Relaxed structures from a DFT study of interstitial O near the interface of amorphous HfO2 on amorphous SiO2

They can include metastable forms and reference structures, such as a clean host or a free molecule. Learned potentials proposed many of the starting structures, and made any amorphous part.

A periodic cell (Hf40O151Si35, charge -1, net moment 1 μB), relaxed in r2SCAN:
226
Lattice="11 0 0 0 11 0 0 0 24.3671" pbc="T T T"
O 5.262 10.083 0.021
O 6.95 3.644 0.064
Si 7.947 2.355 0.186
Hf 8.008 7.302 0.18
O 0.684 8.786 0.531
O 1.091 3.346 0.596
O 7.001 1.218 0.931
Hf 4.285 7.684 0.912
O 1.688 0.34 1.073
O 9.252 2.794 1.081
Hf 10.552 4.651 1.173
O 6.222 7.956 1.288
O 8.98 8.636 1.443
Hf 10.889 10.484 1.38
O 8.672 5.768 1.493
Hf 7.267 10.019 1.508
O 4.013 0.839 1.785
O 9.013 0.106 1.99
Hf 2.264 2.112 1.993
O 3.191 9.042 2.1
O 0.629 5.899 2.296
O 3.473 6.597 2.448
O 4.196 3.343 2.537
Hf 5.656 1.909 2.674
O 0.167 1.351 2.841
O 5.801 10.733 2.918
O 7.363 2.994 2.978
O 0.23 9.158 2.985
Hf 9.236 1.857 3.078
O 9.828 4.106 3.239
Hf 7.912 4.944 3.243
Hf 1.732 7.682 3.205
O 1.529 3.448 3.391
Hf 9.388 8.3 3.42
O 7.564 9.144 3.36
Hf 3.703 10.424 3.439
Hf 4.037 5.059 3.671
O 6.003 5.495 3.664
O 2.553 0.995 3.847
Hf 0.418 5.006 4.31
O 8.371 6.666 4.337
O 8.159 0.597 4.359
O 10.947 7.117 4.421
O 5.392 1.636 4.63
O 2.232 5.955 4.589
O 2.67 8.734 4.626
Hf 1.148 1.975 4.941
Hf 6.64 10.118 4.853
O 10.021 2.288 5.14
O 4.641 10.153 5.188
O 3.909 3.857 5.336
O 9.331 9.103 5.335
O 7.672 4.411 5.456
O 6.152 8.18 5.464
O 0.311 0.152 5.635
O 4.502 6.275 5.591
Hf 6.568 6.233 5.69
O 1.293 3.858 5.812
Hf 9.223 0.313 6.044
O 10.209 5.283 6.022
Hf 4.123 8.353 6.14
Hf 9.861 7.291 6.208
Hf 4.481 2.169 6.322
O 2.451 1.616 6.577
Hf 9.127 3.591 6.555
Hf 2.774 5.139 6.575
O 7.315 10.629 6.697
O 8.408 1.808 7.141
O 8.073 6.787 7.064
O 0.482 8.025 7.153
Hf 0.859 10.064 7.167
O 2.796 9.694 7.381
O 4.909 0.534 7.534
O 3.182 6.997 7.478
O 5.941 2.861 7.588
O 9.845 10.302 7.743
O 3.437 3.668 7.94
O 5.1 8.733 7.912
O 0.024 3.025 7.998
O 1.269 5.496 8.03
O 5.845 5.749 8.074
Hf 6.8 0.953 8.216
Hf 1.851 2.223 8.463
O 8.823 4.23 8.465
O 0.925 0.43 8.651
Hf 1.689 7.404 8.803
Hf 7.805 6.01 8.937
Hf 4.041 10.319 8.95
Hf 5.131 3.984 9.223
Hf 10.842 4.611 9.22
O 9.798 6.47 9.278
Hf 4.919 7.347 9.334
O 3.342 1.261 9.493
O 8.456 1.09 9.642
O 0.436 8.922 9.621
O 6.125 10.43 9.597
O 3.203 8.464 9.687
Hf 10.138 10.76 9.708
O 6.955 7.568 9.822
O 3.812 5.763 9.923
O 5.982 2.178 10.047
O 6.897 4.596 10.182
O 1.408 3.523 10.262
O 1.087 6.257 10.507
Hf 7.992 2.877 10.568
O 9.073 9.25 10.651
O 9.852 3.683 10.885
Hf 10.415 7.65 10.904
O 4.014 3.621 11.005
Hf 7.072 9.338 10.99
O 10.871 0.891 11.108
O 5.145 8.31 11.299
O 3.905 10.565 11.254
Hf 4.212 1.652 11.371
Hf 2.608 5.045 11.43
Hf 0.292 2.604 11.868
O 8.987 6.63 11.948
Si 4.189 9.285 12.194
O 7.347 10.858 12.194
O 2.388 1.879 12.328
O 7.862 2.406 12.437
O 0.356 7.924 12.587
O 5.432 1.55 12.902
O 1.034 4.343 12.963
O 3.497 5.894 12.988
O 7.268 8.212 13.014
O 2.928 8.679 13.004
Si 6.995 1.171 13.055
Si 8.404 7.065 13.364
O 5.203 9.735 13.415
Si 1.858 1.429 13.826
O 0.329 1.908 13.759
O 1.985 10.857 13.993
Si 0.065 7.625 14.134
O 7.717 5.879 14.216
Si 6.156 8.676 14.165
O 9.646 4.162 14.266
O 9.464 7.818 14.342
Si 0.246 4.57 14.409
Si 4.322 6.037 14.359
O 5.353 7.309 14.421
Si 2.316 9.347 14.363
O 7.402 0.926 14.604
O 5.08 4.614 14.599
O 0.433 6.152 14.641
O 2.797 2.181 14.885
O 0.988 8.656 14.955
Si 8.42 4.763 15.167
O 7.014 9.399 15.335
O 3.41 9.309 15.55
O 3.448 6.277 15.723
O 7.229 3.821 15.776
O 0.711 3.9 15.806
Si 7.631 10.87 15.784
Si 5.606 3.917 15.972
O 4.94 2.463 16.278
O 9.186 10.927 16.269
Si 3.386 2.016 16.379
O 9.182 5.436 16.424
O 0.287 1.467 16.846
O 3.075 0.527 16.891
Si 3.349 9.955 17.028
O 6.824 0.306 17.111
Si 0.883 2.976 17.115
O 5.053 4.835 17.212
Si 4.172 6.21 17.181
O 2.488 2.941 17.367
O 5.272 7.371 17.426
Si 9.992 0.69 17.462
O 4.757 9.852 17.72
O 2.339 9.095 17.948
Si 8.932 5.756 17.981
O 7.58 6.561 18.119
O 9.134 1.851 18.237
Si 6.147 10.383 18.234
O 3.057 6.493 18.32
O 0.144 3.503 18.47
O 10.153 6.633 18.547
O 7.003 9.04 18.538
Si 6.418 7.531 18.559
O 10.383 10.618 18.613
O 8.706 4.388 18.798
Si 2.586 7.899 19.025
Si 9.671 3.139 19.078
O 5.897 0.22 19.571
O 1.219 7.619 19.769
Si 10.67 7.28 19.93
O 5.902 7.114 20.04
O 3.666 8.407 20.133
Si 9.872 10.271 20.12
O 9.91 8.666 20.294
O 8.362 10.772 20.349
Si 6.973 0.493 20.728
O 9.622 2.899 20.69
O 7.154 2.082 20.811
Si 4.714 7.57 21.05
O 10.467 6.204 21.124
O 10.792 0.067 21.183
Si 8.296 2.865 21.637
O 3.895 6.305 21.625
O 7.706 4.32 22
O 6.426 10.912 22.114
O 5.387 8.483 22.223
O 3.959 0.855 22.57
Si 0.362 0.406 22.656
O 1.006 1.92 22.661
O 5.09 4.261 22.694
Si 10.651 6.605 22.694
O 1.028 7.517 22.67
O 2.458 4.268 22.758
Si 3.793 5.229 22.848
O 1.595 10.29 22.866
O 8.508 2.062 23.042
Si 6.133 9.664 23.055
Si 6.595 4.614 23.161
O 9.383 7.444 23.167
Si 1.891 2.965 23.545
O 6.717 6.14 23.583
Si 1.536 8.758 23.559
O 10.736 5.341 23.708
O 7.5 9.264 23.821
O 10.379 0.129 23.879
O 3.132 8.766 23.886
O 3.852 6.062 24.219
Hf 3.41 0.006 24.256
O 3.095 2.17 24.294

A periodic cell (Hf40O151Si35, charge -1, net moment 1 μB), relaxed in r2SCAN:
226
Lattice="11 0 0 0 11 0 0 0 24.3671" pbc="T T T"
O 6.944 3.692 0.001
Hf 3.369 10.77 0.06
Si 7.883 2.372 0.184
Hf 8.04 7.35 0.167
O 2.585 3.054 0.343
O 0.793 8.694 0.567
Hf 4.319 7.522 0.835
O 6.904 1.266 0.918
O 0.564 2.992 0.943
O 1.639 0.289 1.043
O 9.117 2.839 1.143
Hf 10.482 4.657 1.154
O 6.23 7.952 1.215
Hf 10.812 10.421 1.343
O 9.015 8.71 1.419
O 8.635 5.827 1.531
Hf 7.211 10.063 1.468
O 3.917 0.932 1.724
O 8.95 0.157 1.895
O 3.366 9.146 1.882
Hf 2.048 2.072 2.047
O 0.642 5.835 2.289
O 3.433 6.599 2.39
O 4.253 3.418 2.639
Hf 5.597 1.943 2.677
O 0.099 1.207 2.89
O 5.738 10.756 2.877
O 7.303 3.011 3.02
O 0.195 9.131 2.967
Hf 9.213 1.859 3.072
Hf 1.633 7.617 3.129
O 9.793 4.103 3.27
Hf 7.886 4.938 3.268
O 7.521 9.172 3.32
Hf 9.329 8.302 3.416
Hf 3.666 10.399 3.413
O 1.472 3.363 3.517
Hf 4.049 5.105 3.698
O 6.006 5.582 3.676
O 2.507 0.935 3.9
O 8.155 0.591 4.335
Hf 0.404 4.955 4.335
O 8.357 6.688 4.369
O 10.925 7.091 4.379
O 2.72 8.688 4.453
O 2.209 5.935 4.572
O 5.399 1.602 4.653
Hf 6.588 10.162 4.822
Hf 1.141 1.93 5.032
O 10.014 2.279 5.168
O 4.592 10.162 5.176
O 9.32 9.108 5.314
O 3.918 3.876 5.362
O 6.127 8.213 5.446
O 7.648 4.433 5.472
O 4.486 6.298 5.594
O 0.291 0.12 5.716
Hf 6.553 6.272 5.7
O 1.285 3.857 5.881
Hf 9.201 0.299 6.041
O 10.192 5.275 6.035
Hf 4.089 8.364 6.108
Hf 9.838 7.28 6.18
Hf 4.478 2.174 6.318
O 2.454 1.619 6.622
Hf 9.098 3.583 6.565
Hf 2.757 5.132 6.588
O 7.277 10.639 6.667
O 8.381 1.801 7.137
O 8.066 6.813 7.074
O 0.449 7.999 7.145
Hf 0.797 10.038 7.269
O 3.133 7.012 7.447
O 2.754 9.699 7.361
O 4.892 0.533 7.533
O 5.928 2.862 7.593
O 9.771 10.311 7.775
O 5.069 8.727 7.889
O 10.991 3.017 8.022
O 3.422 3.679 7.965
O 1.258 5.483 8.066
O 5.832 5.763 8.071
Hf 6.779 0.952 8.211
Hf 1.833 2.238 8.489
O 8.794 4.226 8.478
O 0.877 0.454 8.706
Hf 1.677 7.391 8.803
Hf 7.794 6.022 8.938
Hf 4.019 10.317 8.933
Hf 5.113 3.995 9.223
Hf 10.816 4.609 9.236
O 9.779 6.464 9.308
Hf 4.91 7.356 9.329
O 3.322 1.253 9.493
O 8.43 1.115 9.643
O 0.421 8.931 9.578
O 6.106 10.423 9.585
O 3.19 8.467 9.677
Hf 10.08 10.801 9.736
O 6.944 7.579 9.82
O 3.796 5.776 9.915
O 5.962 2.187 10.048
O 6.874 4.62 10.191
O 1.387 3.523 10.276
O 1.081 6.277 10.531
Hf 7.972 2.908 10.562
O 9.06 9.256 10.657
O 9.837 3.691 10.902
Hf 10.419 7.672 10.91
O 3.995 3.626 11.001
Hf 7.056 9.343 10.991
O 10.811 0.89 11.168
O 5.135 8.309 11.3
O 3.896 10.565 11.251
Hf 4.2 1.653 11.364
Hf 2.596 5.053 11.432
Hf 0.275 2.607 11.888
O 9.02 6.642 11.977
Si 4.188 9.291 12.196
O 7.342 10.887 12.16
O 2.373 1.869 12.323
O 7.834 2.441 12.431
O 0.355 7.994 12.591
O 5.416 1.552 12.9
Si 6.984 1.188 13.034
O 1.044 4.349 12.96
O 3.494 5.904 12.981
O 7.286 8.226 13.01
O 2.944 8.686 13.03
Si 8.428 7.091 13.384
O 5.219 9.749 13.401
Si 1.863 1.434 13.832
O 0.336 1.917 13.781
O 2 10.865 14.021
Si 0.078 7.661 14.135
O 9.657 4.171 14.249
O 7.744 5.912 14.249
Si 6.166 8.686 14.155
Si 4.329 6.05 14.345
Si 0.254 4.588 14.4
O 5.362 7.319 14.395
O 9.48 7.859 14.361
Si 2.343 9.357 14.392
O 7.42 0.933 14.572
O 5.091 4.63 14.585
O 0.431 6.173 14.612
O 2.814 2.195 14.875
O 1.019 8.657 14.98
Si 8.438 4.763 15.167
O 7.025 9.408 15.323
O 3.447 9.327 15.574
O 3.468 6.3 15.715
O 7.239 3.821 15.755
O 0.726 3.92 15.794
Si 7.637 10.886 15.758
Si 5.62 3.938 15.958
O 4.953 2.49 16.272
O 9.184 10.947 16.264
Si 3.402 2.037 16.369
O 9.212 5.383 16.442
O 0.296 1.478 16.839
O 3.106 0.549 16.892
O 6.796 0.338 17.055
Si 0.895 2.989 17.099
Si 3.371 9.979 17.051
O 5.086 4.867 17.198
Si 4.216 6.25 17.162
O 2.499 2.958 17.354
O 5.334 7.405 17.369
Si 9.998 0.703 17.455
O 4.757 9.878 17.798
Si 8.969 5.742 17.991
O 2.34 9.127 17.956
O 7.638 6.588 18.103
O 9.147 1.866 18.236
Si 6.177 10.424 18.216
O 3.116 6.543 18.311
O 0.165 3.518 18.454
O 10.21 6.613 18.52
Si 6.474 7.574 18.509
O 7.057 9.088 18.485
O 10.377 10.621 18.6
O 8.74 4.397 18.853
Si 2.608 7.928 19.028
Si 9.71 3.137 19.089
O 6 0.296 19.54
O 1.247 7.614 19.773
Si 10.697 7.262 19.913
O 5.943 7.176 19.985
O 3.682 8.451 20.133
Si 9.917 10.249 20.117
O 9.913 8.64 20.256
O 8.43 10.784 20.435
Si 7.042 0.544 20.732
O 9.735 2.838 20.693
O 7.25 2.131 20.832
Si 4.755 7.601 21.007
O 10.471 6.177 21.094
O 10.925 10.974 21.149
O 3.956 6.308 21.538
Si 8.431 2.852 21.67
O 7.974 4.354 22.032
O 6.379 10.987 22.082
O 5.44 8.513 22.177
O 2.837 3.948 22.362
O 5.342 4.298 22.417
Si 0.473 0.318 22.633
O 1.146 1.809 22.637
O 1.059 7.427 22.643
Si 3.959 5.118 22.657
Si 10.677 6.529 22.672
O 1.689 10.177 22.886
Si 6.17 9.702 23.005
O 8.534 2.032 23.081
Si 6.757 4.668 23.071
O 3.585 1.299 23.18
Si 2.526 2.544 23.153
O 9.455 7.411 23.191
O 6.811 6.193 23.501
Si 1.586 8.632 23.55
O 10.791 5.266 23.675
O 10.436 0.014 23.807
O 3.197 8.584 23.81
O 7.54 9.306 23.772
O 3.956 5.881 24.086
O 5.316 10.136 24.334

A periodic cell (Hf40O151Si35, charge -1, net moment 1 μB), relaxed in r2SCAN:
226
Lattice="11 0 0 0 11 0 0 0 24.3671" pbc="T T T"
O 6.979 3.647 0.058
Hf 3.331 10.78 0.07
Si 7.963 2.352 0.186
Hf 8.025 7.3 0.184
O 3.394 2.933 0.336
O 1.11 3.209 0.536
O 0.823 8.792 0.617
O 7.016 1.224 0.939
Hf 4.321 7.604 0.857
O 1.697 0.459 1.089
O 9.268 2.779 1.088
Hf 10.657 4.53 1.122
O 6.237 7.976 1.248
O 8.993 8.661 1.425
Hf 10.904 10.535 1.421
O 8.685 5.788 1.495
Hf 7.267 10.039 1.482
O 4.024 0.885 1.766
O 3.322 9.192 1.902
O 9.017 0.112 1.992
Hf 2.338 2.223 2.026
O 0.674 5.862 2.26
O 3.483 6.66 2.438
Hf 5.671 1.927 2.693
O 4.244 3.375 2.708
O 0.136 1.3 2.909
O 5.801 10.753 2.912
O 7.365 3.026 2.977
O 0.225 9.185 2.995
Hf 9.227 1.866 3.096
Hf 1.668 7.664 3.131
O 9.841 4.101 3.229
Hf 7.945 4.969 3.213
O 7.548 9.156 3.342
O 1.493 3.452 3.39
Hf 9.368 8.325 3.404
Hf 3.714 10.434 3.432
Hf 4.078 5.135 3.716
O 6.043 5.56 3.662
O 2.58 1.016 3.868
Hf 0.421 5.008 4.297
O 8.396 6.688 4.346
O 8.154 0.606 4.36
O 10.957 7.125 4.369
O 2.74 8.727 4.471
O 2.233 5.969 4.579
O 5.434 1.625 4.656
Hf 6.632 10.141 4.845
Hf 1.139 1.954 4.944
O 10.011 2.289 5.155
O 4.634 10.171 5.193
O 9.33 9.12 5.322
O 3.925 3.885 5.362
O 7.677 4.432 5.469
O 6.153 8.2 5.455
O 4.517 6.291 5.581
O 0.31 0.151 5.672
Hf 6.589 6.253 5.683
O 1.291 3.858 5.801
O 10.215 5.296 6.006
Hf 9.216 0.323 6.052
Hf 4.119 8.364 6.112
Hf 9.855 7.298 6.178
Hf 4.479 2.177 6.314
O 2.448 1.629 6.586
Hf 9.13 3.602 6.558
Hf 2.758 5.138 6.576
O 7.307 10.641 6.694
O 8.397 1.822 7.144
O 8.086 6.81 7.066
O 0.47 8.024 7.137
Hf 0.834 10.064 7.216
O 3.152 7.011 7.438
O 2.782 9.702 7.351
O 4.904 0.541 7.532
O 5.929 2.868 7.591
O 9.816 10.317 7.759
O 5.088 8.73 7.891
O 0.02 3.034 8.001
O 3.424 3.682 7.955
O 1.261 5.494 8.036
O 5.846 5.763 8.074
Hf 6.791 0.964 8.214
Hf 1.848 2.234 8.466
O 8.822 4.241 8.468
O 0.908 0.446 8.681
Hf 1.685 7.402 8.791
Hf 7.806 6.02 8.935
Hf 4.034 10.323 8.934
Hf 5.126 3.995 9.219
Hf 10.835 4.615 9.232
O 9.795 6.472 9.295
Hf 4.921 7.356 9.328
O 3.337 1.261 9.491
O 8.447 1.104 9.646
O 0.432 8.928 9.594
O 6.114 10.429 9.589
O 3.199 8.47 9.667
Hf 10.113 10.783 9.724
O 6.955 7.579 9.82
O 3.807 5.776 9.914
O 5.976 2.187 10.048
O 6.894 4.609 10.182
O 1.402 3.526 10.268
O 1.089 6.268 10.509
Hf 7.984 2.892 10.573
O 9.071 9.257 10.656
O 9.848 3.684 10.892
Hf 10.422 7.664 10.904
O 4.01 3.628 11.001
Hf 7.066 9.344 10.989
O 10.846 0.889 11.14
O 5.14 8.313 11.296
O 3.902 10.568 11.253
Hf 4.209 1.655 11.366
Hf 2.606 5.053 11.427
Hf 0.291 2.607 11.877
O 9.004 6.637 11.954
Si 4.191 9.292 12.196
O 7.344 10.874 12.178
O 2.386 1.878 12.327
O 7.847 2.424 12.441
O 0.363 7.944 12.587
O 5.424 1.549 12.903
O 1.037 4.349 12.961
O 3.497 5.9 12.984
O 7.275 8.216 13.008
O 2.938 8.684 13.017
Si 6.989 1.177 13.05
Si 8.415 7.075 13.367
O 5.214 9.74 13.411
Si 1.864 1.433 13.83
O 0.336 1.913 13.768
O 1.994 10.861 14.004
Si 0.073 7.636 14.133
O 7.728 5.891 14.223
Si 6.163 8.676 14.161
O 9.649 4.165 14.257
O 9.472 7.835 14.344
Si 0.248 4.576 14.406
Si 4.324 6.041 14.355
O 5.358 7.311 14.414
Si 2.328 9.352 14.377
O 7.414 0.921 14.593
O 5.079 4.618 14.595
O 0.432 6.159 14.634
O 2.806 2.186 14.885
O 1 8.657 14.963
Si 8.425 4.763 15.164
O 7.025 9.394 15.33
O 3.421 9.315 15.567
O 3.452 6.287 15.72
O 7.229 3.822 15.766
O 0.714 3.901 15.799
Si 7.637 10.868 15.776
Si 5.608 3.926 15.969
O 4.941 2.474 16.284
O 9.185 10.929 16.281
Si 3.388 2.023 16.381
O 9.193 5.416 16.427
O 3.076 0.534 16.895
O 0.283 1.469 16.859
Si 3.349 9.963 17.046
O 6.81 0.307 17.087
Si 0.881 2.981 17.112
O 5.064 4.851 17.206
Si 4.179 6.225 17.177
O 2.486 2.947 17.366
O 5.277 7.39 17.418
Si 9.985 0.699 17.477
O 4.746 9.869 17.764
Si 8.94 5.76 17.979
O 2.337 9.101 17.963
O 7.596 6.586 18.09
O 9.124 1.868 18.235
Si 6.152 10.401 18.233
O 3.063 6.502 18.316
O 0.14 3.521 18.457
O 10.169 6.633 18.532
O 7.004 9.058 18.546
Si 6.428 7.543 18.55
O 10.36 10.635 18.641
O 8.707 4.405 18.818
Si 2.591 7.899 19.036
Si 9.675 3.151 19.079
O 5.938 0.277 19.549
O 1.223 7.617 19.784
Si 10.673 7.271 19.924
O 5.914 7.105 20.024
O 3.675 8.396 20.145
Si 9.876 10.259 20.151
O 9.897 8.649 20.284
O 8.371 10.768 20.428
Si 6.986 0.527 20.736
O 9.66 2.887 20.686
O 7.188 2.113 20.827
Si 4.731 7.55 21.049
O 10.461 6.18 21.104
O 10.832 0.003 21.215
O 3.92 6.285 21.625
Si 8.352 2.869 21.654
O 7.807 4.338 22.031
O 6.331 10.971 22.092
O 5.426 8.482 22.201
O 2.549 4.128 22.622
O 5.18 4.246 22.603
Si 0.396 0.387 22.685
O 0.976 1.901 22.695
Si 10.625 6.551 22.681
O 0.992 7.475 22.693
Si 3.83 5.139 22.8
O 1.636 10.243 22.912
O 8.535 2.04 23.049
Si 6.15 9.684 23.022
Si 6.646 4.618 23.149
O 9.375 7.415 23.151
O 3.287 1.403 23.277
Si 2.189 2.762 23.491
O 6.723 6.143 23.592
Si 1.547 8.69 23.566
O 10.724 5.292 23.693
O 3.164 8.641 23.805
O 7.52 9.296 23.788
O 10.41 0.046 23.898
O 3.878 5.961 24.193
O 5.277 10.134 24.334

A periodic cell (Hf40O151Si35), relaxed in r2SCAN:
226
Lattice="11 0 0 0 11 0 0 0 24.3671" pbc="T T T"
Hf 8.162 7.432 0.141
Si 7.977 2.402 0.163
Hf 3.335 10.758 0.228
O 1.103 3.134 0.533
O 6.978 1.323 0.906
O 1.05 8.529 0.916
Hf 4.481 7.705 1.028
O 9.271 2.819 1.092
Hf 10.57 4.582 1.174
O 1.631 0.25 1.265
O 6.405 8.063 1.265
O 8.731 5.887 1.529
O 9.118 8.778 1.452
Hf 7.262 10.139 1.494
Hf 10.794 10.431 1.526
O 3.958 0.965 1.844
O 3.554 9.378 1.898
O 8.966 0.214 1.993
Hf 2.18 2.103 2.076
O 0.661 5.847 2.273
O 4.115 3.429 2.522
O 3.445 6.751 2.459
Hf 5.615 2.009 2.685
O 0.106 1.346 2.882
O 5.825 10.853 2.929
O 7.336 3.065 2.97
Hf 9.194 1.928 3.133
Hf 1.569 7.683 3.09
O 0.146 9.227 3.136
O 9.782 4.141 3.244
Hf 7.881 5.021 3.219
O 7.533 9.195 3.323
O 1.43 3.442 3.394
Hf 9.298 8.302 3.45
Hf 3.714 10.515 3.528
O 5.965 5.561 3.628
Hf 3.995 5.14 3.668
O 2.495 1.042 3.914
Hf 0.384 5.013 4.327
O 8.147 0.636 4.386
O 8.316 6.693 4.37
O 10.893 7.108 4.369
O 2.742 8.784 4.394
O 5.304 1.718 4.617
O 2.185 5.992 4.564
Hf 6.645 10.14 4.865
Hf 1.098 1.993 5.021
O 9.985 2.34 5.171
O 4.658 10.215 5.243
O 3.874 3.915 5.312
O 9.255 9.11 5.349
O 6.118 8.201 5.432
O 7.619 4.447 5.454
O 4.463 6.315 5.574
O 0.272 0.181 5.714
Hf 6.529 6.254 5.721
O 1.27 3.896 5.817
O 10.171 5.309 6.028
Hf 9.189 0.348 6.089
Hf 4.082 8.389 6.101
Hf 9.827 7.309 6.222
Hf 4.441 2.242 6.345
O 2.421 1.667 6.614
Hf 9.065 3.636 6.575
Hf 2.746 5.18 6.571
O 7.282 10.665 6.709
O 8.047 6.825 7.074
O 0.457 8.045 7.13
O 8.37 1.847 7.159
O 2.758 9.74 7.33
Hf 0.805 10.086 7.26
O 3.138 7.045 7.443
O 4.878 0.592 7.53
O 5.919 2.917 7.589
O 9.781 10.33 7.782
O 3.422 3.712 7.929
O 5.063 8.765 7.869
O 10.996 3.06 7.997
O 1.251 5.518 8.026
O 5.832 5.794 8.051
Hf 6.757 1.002 8.232
Hf 1.823 2.264 8.504
O 8.789 4.262 8.487
O 0.879 0.481 8.708
Hf 1.667 7.42 8.798
Hf 4.015 10.356 8.927
Hf 7.791 6.06 8.955
Hf 5.105 4.032 9.233
Hf 10.82 4.642 9.226
O 9.791 6.512 9.253
Hf 4.898 7.391 9.312
O 3.328 1.294 9.493
O 0.42 8.954 9.58
O 6.085 10.463 9.583
O 8.427 1.143 9.651
O 3.179 8.504 9.654
Hf 10.073 10.823 9.748
O 6.931 7.627 9.795
O 3.797 5.804 9.914
O 5.962 2.225 10.042
O 6.862 4.657 10.19
O 1.387 3.55 10.265
O 1.071 6.281 10.499
Hf 7.972 2.941 10.568
O 9.055 9.278 10.661
O 9.839 3.723 10.889
Hf 10.409 7.687 10.896
O 3.988 3.654 11.009
Hf 7.043 9.373 10.991
O 10.818 0.915 11.163
O 3.884 10.593 11.245
O 5.119 8.335 11.277
Hf 4.197 1.677 11.378
Hf 2.594 5.082 11.447
Hf 0.272 2.636 11.887
O 8.973 6.647 11.9
Si 4.174 9.313 12.185
O 7.346 10.914 12.152
O 2.366 1.885 12.32
O 7.843 2.466 12.432
O 0.361 7.905 12.58
O 5.429 1.575 12.9
Si 6.998 1.21 13.039
O 1.039 4.367 12.963
O 3.471 5.92 13.011
O 7.274 8.234 12.979
O 2.927 8.702 13.007
Si 8.399 7.072 13.327
O 5.215 9.761 13.382
Si 1.848 1.433 13.824
O 0.327 1.937 13.773
O 1.957 10.861 13.997
Si 0.07 7.617 14.132
Si 6.163 8.695 14.135
O 7.71 5.882 14.17
O 9.654 4.187 14.254
O 9.465 7.805 14.313
Si 0.254 4.574 14.417
Si 4.325 6.065 14.37
O 5.358 7.333 14.379
Si 2.311 9.357 14.371
O 7.458 0.938 14.567
O 5.078 4.64 14.597
O 0.447 6.153 14.666
O 2.815 2.162 14.873
O 0.986 8.654 14.952
Si 8.412 4.78 15.139
O 7.027 9.411 15.298
O 3.415 9.321 15.552
O 7.236 3.817 15.732
Si 7.646 10.878 15.749
O 0.707 3.866 15.797
O 3.511 6.328 15.768
Si 5.621 3.928 15.955
O 4.971 2.47 16.241
O 9.187 10.881 16.279
Si 3.428 2.015 16.357
O 9.127 5.466 16.415
O 0.325 1.396 16.84
O 3.177 0.531 16.908
O 6.778 0.339 17.03
Si 3.388 9.955 17.037
Si 0.911 2.92 17.087
O 5.086 4.819 17.221
Si 4.293 6.248 17.198
O 2.514 2.924 17.34
O 5.506 7.312 17.355
Si 10.029 0.617 17.463
O 4.789 9.775 17.753
Si 9.019 5.674 18.004
O 2.345 9.141 17.964
O 9.17 1.765 18.244
Si 6.185 10.392 18.177
O 0.185 3.438 18.442
O 3.23 6.609 18.367
O 7.8 6.613 18.361
O 7.126 9.098 18.434
O 10.375 6.365 18.532
Si 6.571 7.58 18.545
O 10.407 10.546 18.627
O 8.734 4.281 18.764
Si 9.729 3.057 19.058
Si 2.635 7.97 19.058
O 5.992 0.228 19.529
O 1.267 7.634 19.797
Si 10.745 7.151 19.887
O 5.94 7.28 20.006
O 9.793 8.449 20.082
Si 9.866 10.058 20.082
O 3.665 8.539 20.187
O 8.42 10.682 20.438
Si 7.062 0.515 20.687
O 7.322 2.094 20.734
O 9.788 2.808 20.671
Si 4.792 7.745 21.039
O 10.579 6.161 21.161
O 10.879 10.55 21.246
Si 8.464 2.821 21.615
O 4.042 6.485 21.707
O 7.958 4.314 21.932
O 6.402 0.111 22.098
O 5.493 8.661 22.18
O 2.069 3.739 22.367
O 5.338 4.383 22.513
O 0.734 1.55 22.684
Si 10.727 6.545 22.727
Si 0.299 10.989 22.729
Si 4.144 5.403 22.898
O 1.165 7.335 22.86
O 8.583 2.031 23.047
Si 6.842 4.702 23.043
Si 6.209 9.83 23.029
O 1.664 10.073 23.124
O 9.601 7.575 23.193
O 2.704 4.69 23.294
O 7.036 6.233 23.421
Si 1.734 2.545 23.464
O 10.644 5.264 23.721
Si 1.689 8.509 23.797
O 7.57 9.402 23.796
O 3.309 8.577 23.926
O 10.329 10.671 23.942
O 3.024 1.7 23.95
O 4.426 6.078 24.319
O 5.322 10.284 24.33
O 7.078 3.751 24.353
